Relaxed structures from a DFT study of La on Si's site in GeSi3 (P-4m2)

They can include metastable forms and reference structures, such as a clean host or a free molecule. Learned potentials proposed many of the starting structures, and made any amorphous part.

A periodic cell (Ge12LaSi35, charge +2, net moment 1 μB), relaxed in DD-RSH-CAM:
48
Lattice="-3.8855 -7.7711 -5.4926 3.8855 -7.7711 5.4926 -7.7711 3.8855 5.4926" pbc="T T T"
Si -2.052 -5.858 -2.863
Si -6.582 -5.94 -2.118
Si -1.946 -11.658 -1.492
Si -1.904 -7.737 -1.459
Si -1.891 -3.942 -1.461
Si -5.798 -7.952 -1.306
Si -5.832 -3.866 -1.294
Ge -3.837 -11.666 0.015
Ge -3.801 -7.786 -0.004
Ge -11.58 -3.854 0.034
Ge -3.795 -3.9 -0.023
Ge -7.8 -3.875 0.06
La -0.826 -12.91 1.395
Si -3.856 -9.725 1.397
Si 0.046 -9.67 1.405
Si -7.721 -5.863 1.4
Si -3.797 -5.832 1.361
Si 0.037 -5.82 1.408
Si -3.858 -1.991 1.433
Si 0.04 -1.925 1.378
Si -7.795 -1.938 1.482
Si -5.802 -9.774 2.715
Si -1.921 -9.769 2.726
Si -1.891 -5.893 2.745
Si -9.684 -5.796 2.71
Si -5.729 -5.809 2.669
Si -1.887 -2.019 2.723
Si -5.808 -1.975 2.75
Si -5.593 -7.787 3.938
Si -5.807 -11.676 4.09
Si -1.874 -7.824 4.1
Si 2.013 -7.822 4.114
Si -1.891 -3.954 4.075
Si -5.775 -3.916 4.072
Si -5.805 -0.033 4.088
Ge -7.602 -7.163 4.946
Ge -7.744 -3.843 5.446
Ge -3.81 -7.816 5.524
Ge 0.072 -7.849 5.51
Ge -3.837 -3.907 5.48
Ge -3.898 -0.084 5.548
Ge -7.752 -0.005 5.478
Si -0.098 -5.88 6.898
Si -3.888 -5.842 6.867
Si -3.886 -2.017 6.938
Si -5.785 -5.869 8.225
Si -1.998 -5.853 8.258
Si -5.81 -2.013 8.259

A periodic cell (Ge12LaSi35, charge +1), relaxed in DD-RSH-CAM:
48
Lattice="-3.8855 -7.7711 -5.4926 3.8855 -7.7711 5.4926 -7.7711 3.8855 5.4926" pbc="T T T"
Si -2.013 -5.827 -2.841
Si -5.715 -5.857 -2.749
Si -1.967 -11.597 -1.468
Si -1.914 -7.72 -1.454
Si -5.792 -7.769 -1.411
Si -5.8 -3.935 -1.414
Si -1.908 -3.946 -1.446
Ge -3.849 -11.676 0.048
Ge -7.732 -7.793 -0.016
Ge -3.842 -7.779 -0.019
Ge -7.711 -3.875 0.031
Ge -3.836 -3.883 -0.029
La -0.082 -13.613 0.308
Si -3.855 -9.706 1.407
Si -7.713 -5.853 1.369
Si 0.034 -5.85 1.44
Si -3.807 -5.826 1.358
Si -3.835 -1.977 1.404
Si -0.013 -9.62 1.515
Si 0.022 -2.079 1.515
Si -7.76 -1.962 1.47
Si -5.829 -9.727 2.736
Si -9.646 -5.776 2.703
Si -5.75 -5.803 2.676
Si -5.778 -1.961 2.735
Si -1.967 -9.733 2.804
Si -1.911 -5.848 2.765
Si -1.938 -1.958 2.788
Si -5.719 -11.719 4.03
Si 1.904 -7.859 4.013
Si -5.704 -7.737 4.023
Si -1.9 -7.783 4.107
Si -5.782 -3.9 4.066
Si -1.891 -3.908 4.097
Si -5.784 -0.025 4.071
Ge -7.714 -6.998 5.087
Ge -7.737 3.076 5.083
Ge -3.832 -7.809 5.534
Ge 0.044 -7.796 5.53
Ge -3.849 -3.904 5.483
Ge -7.742 -3.845 5.468
Ge -7.736 -0.078 5.478
Si 0.094 -5.858 6.938
Si -3.861 -5.838 6.871
Si -3.858 -1.955 6.871
Si -5.795 -5.903 8.19
Si -1.902 -5.884 8.181
Si -5.751 -1.958 8.255

A periodic cell (Ge12LaSi35, net moment 1 μB), relaxed in DD-RSH-CAM:
48
Lattice="-3.8855 -7.7711 -5.4926 3.8855 -7.7711 5.4926 -7.7711 3.8855 5.4926" pbc="T T T"
Si -2.028 -5.838 -2.781
Si -6.58 -5.912 -2.159
Si -1.976 -11.651 -1.516
Si -1.896 -7.767 -1.445
Si -1.874 -3.937 -1.432
Si -5.809 -7.918 -1.333
Si -5.846 -3.865 -1.308
Ge -3.854 -11.667 -0.002
Ge -3.817 -7.79 -0.01
Ge -3.81 -3.881 -0.022
Ge -7.791 -3.863 0.077
La -0.741 -12.956 1.288
Si 0.026 -1.896 1.343
Si -3.871 -9.731 1.393
Si 0.018 -9.678 1.418
Si -7.723 -5.869 1.39
Si -3.816 -5.824 1.354
Si 0.033 -5.799 1.416
Si -3.88 -1.978 1.427
Si -7.806 -1.945 1.497
Si -5.808 -9.794 2.734
Si -1.943 -9.768 2.743
Si -1.909 -5.873 2.746
Si -9.703 -5.805 2.685
Si -5.743 -5.847 2.687
Si -1.9 -1.99 2.711
Si 1.95 -5.911 2.782
Si -5.822 -1.988 2.769
Si -5.653 -7.815 3.976
Si -5.785 -11.721 4.071
Si 1.998 -7.863 4.079
Si -1.9 -7.82 4.087
Si -5.801 -3.938 4.081
Si -1.914 -3.926 4.065
Si -5.79 -0.047 4.084
Ge -7.667 -7.004 4.869
Ge -7.709 -11.616 5.477
Ge -3.834 -7.826 5.526
Ge 0.062 -7.844 5.483
Ge -3.859 -3.908 5.49
Ge -7.751 -3.841 5.494
Ge -3.881 -0.09 5.545
Ge -7.73 0.017 5.506
Si -3.892 -5.855 6.867
Si -0.076 -5.882 6.858
Si -3.896 -2.016 6.946
Si -5.808 -5.889 8.219
Si -1.964 -5.879 8.23

A periodic cell (Ge12LaSi35, charge -1), relaxed in DD-RSH-CAM:
48
Lattice="-3.8855 -7.7711 -5.4926 3.8855 -7.7711 5.4926 -7.7711 3.8855 5.4926" pbc="T T T"
Si -5.98 -6.058 -2.65
Si -1.974 -11.701 -1.431
Si -1.903 -7.825 -1.362
Si -5.861 -4.029 -1.399
Si -1.877 -3.955 -1.409
Si -5.883 -7.917 -1.308
Ge -3.875 -7.816 0.014
Ge 0.016 -7.597 0.046
Ge -7.789 -3.916 0.014
Ge -3.858 -3.934 -0.037
Ge -0.031 -15.333 0.079
Ge 0.011 -3.764 0.06
La -0.098 -12.55 1.309
Si -3.889 -9.76 1.419
Si -7.747 -5.855 1.429
Si -3.854 -5.853 1.381
Si -3.837 -2.008 1.411
Si 0.018 -1.785 1.395
Si -0.014 -9.538 1.453
Si -0.006 -5.695 1.472
Si -7.693 -2.002 1.461
Si -5.782 -5.86 2.745
Si -9.708 -5.837 2.744
Si -5.826 -9.8 2.766
Si -1.965 -9.813 2.783
Si 1.926 -9.764 2.766
Si -1.952 -5.892 2.778
Si 1.926 -5.904 2.807
Si -9.576 -2.04 2.81
Si -5.754 -1.983 2.77
Si -1.904 -2.009 2.757
Si -5.88 -11.714 4.121
Si -1.939 -7.855 4.11
Si -5.765 -7.842 4.063
Si 1.95 -7.841 4.125
Si -1.924 -3.952 4.106
Si -5.823 -3.913 4.102
Si -5.833 -0.038 4.11
Ge -7.748 -6.568 4.656
Ge -3.872 -7.829 5.546
Ge 0.006 -7.823 5.525
Ge 0.014 -3.954 5.547
Ge -3.881 -3.903 5.517
Ge -3.923 -0.061 5.577
Si -3.927 -5.857 6.903
Si -0.071 -5.904 6.956
Si -3.916 -1.995 6.962
Si -2.007 -5.869 8.268

A periodic cell (Ge12LaSi35, charge +3), relaxed in DD-RSH-CAM:
48
Lattice="-3.8855 -7.7711 -5.4926 3.8855 -7.7711 5.4926 -7.7711 3.8855 5.4926" pbc="T T T"
Si -2.104 -5.872 -2.929
Si -6.642 -5.89 -2.081
Si -1.954 -11.653 -1.492
Si -1.931 -7.718 -1.474
Si -1.909 -3.942 -1.482
Si -5.834 -7.916 -1.293
Si -5.792 -3.835 -1.322
Ge -3.848 -11.651 0.009
Ge -3.823 -7.768 -0.02
Ge -11.548 -3.908 0.03
Ge -7.784 -3.921 0.003
Ge -3.789 -3.896 -0.023
La -0.913 -12.949 1.352
Si -3.872 -9.706 1.386
Si 0.04 -9.667 1.408
Si -7.735 -5.874 1.405
Si -3.811 -5.828 1.364
Si 0.019 -5.832 1.409
Si -3.864 -1.979 1.442
Si 0.023 -1.952 1.397
Si -7.817 -1.951 1.471
Si -5.815 -9.763 2.699
Si -1.931 -9.741 2.704
Si -1.905 -5.878 2.739
Si -9.695 -5.792 2.708
Si -5.742 -5.799 2.66
Si -5.828 -1.982 2.733
Si -1.906 -1.999 2.733
Si 1.943 -5.897 2.764
Si -5.61 -7.778 3.927
Si -5.808 -11.669 4.067
Si -1.881 -7.801 4.105
Si 2.012 -7.8 4.143
Si -5.786 -3.911 4.067
Si -1.9 -3.942 4.079
Si -5.824 -0.03 4.09
Ge -7.61 -7.167 4.956
Ge -7.761 -3.848 5.419
Ge -3.828 -7.836 5.505
Ge 0.062 -7.84 5.518
Ge -3.849 -3.918 5.47
Ge -7.777 -0.029 5.454
Ge -3.931 -0.105 5.56
Si -3.914 -5.854 6.858
Si -0.135 -5.854 6.914
Si -3.905 -2.034 6.943
Si -5.794 -5.859 8.225
Si -2.04 -5.857 8.248

A periodic cell (Ge12LaSi35, charge -2, net moment 1 μB), relaxed in DD-RSH-CAM:
48
Lattice="-3.8855 -7.7711 -5.4926 3.8855 -7.7711 5.4926 -7.7711 3.8855 5.4926" pbc="T T T"
Si -5.929 -6.009 -2.682
Si -1.985 -11.694 -1.456
Si -1.91 -7.824 -1.353
Si -5.863 -4.008 -1.423
Si -1.883 -3.949 -1.398
Si -5.877 -7.879 -1.333
Ge -3.88 -7.813 0.02
Ge 0.018 -7.618 0.045
Ge -7.774 -3.896 0.023
Ge -3.868 -3.916 -0.038
Ge -0.03 -15.361 0.096
Ge -3.854 -11.722 0.063
Ge 0.014 -3.78 0.073
La -0.025 -12.561 1.169
Si -3.894 -9.755 1.429
Si -7.749 -5.833 1.433
Si -3.857 -5.843 1.38
Si -3.841 -1.988 1.415
Si 0.017 -1.806 1.401
Si -0.017 -9.533 1.474
Si -0.013 -5.714 1.474
Si -7.73 -1.995 1.494
Si -9.705 -5.826 2.737
Si -5.787 -5.847 2.747
Si -5.831 -9.797 2.774
Si -1.961 -9.799 2.78
Si 1.919 -9.755 2.777
Si -1.954 -5.893 2.78
Si 1.923 -5.902 2.803
Si -9.62 -2.04 2.83
Si -5.759 -1.961 2.762
Si -1.907 -2 2.765
Si -5.877 -11.71 4.135
Si -5.77 -7.834 4.062
Si -1.964 -7.849 4.116
Si 1.953 -7.835 4.129
Si -1.915 -3.952 4.112
Si -5.828 -3.894 4.086
Si -5.835 -0.029 4.109
Ge -7.757 -6.547 4.639
Ge -0.001 -7.806 5.52
Ge -3.884 -3.896 5.514
Ge -3.896 -7.825 5.575
Ge -3.914 -0.038 5.567
Si -3.937 -5.844 6.914
Si -0.061 -5.896 6.971
Si -3.918 -1.979 6.955
Si -2.001 -5.862 8.268
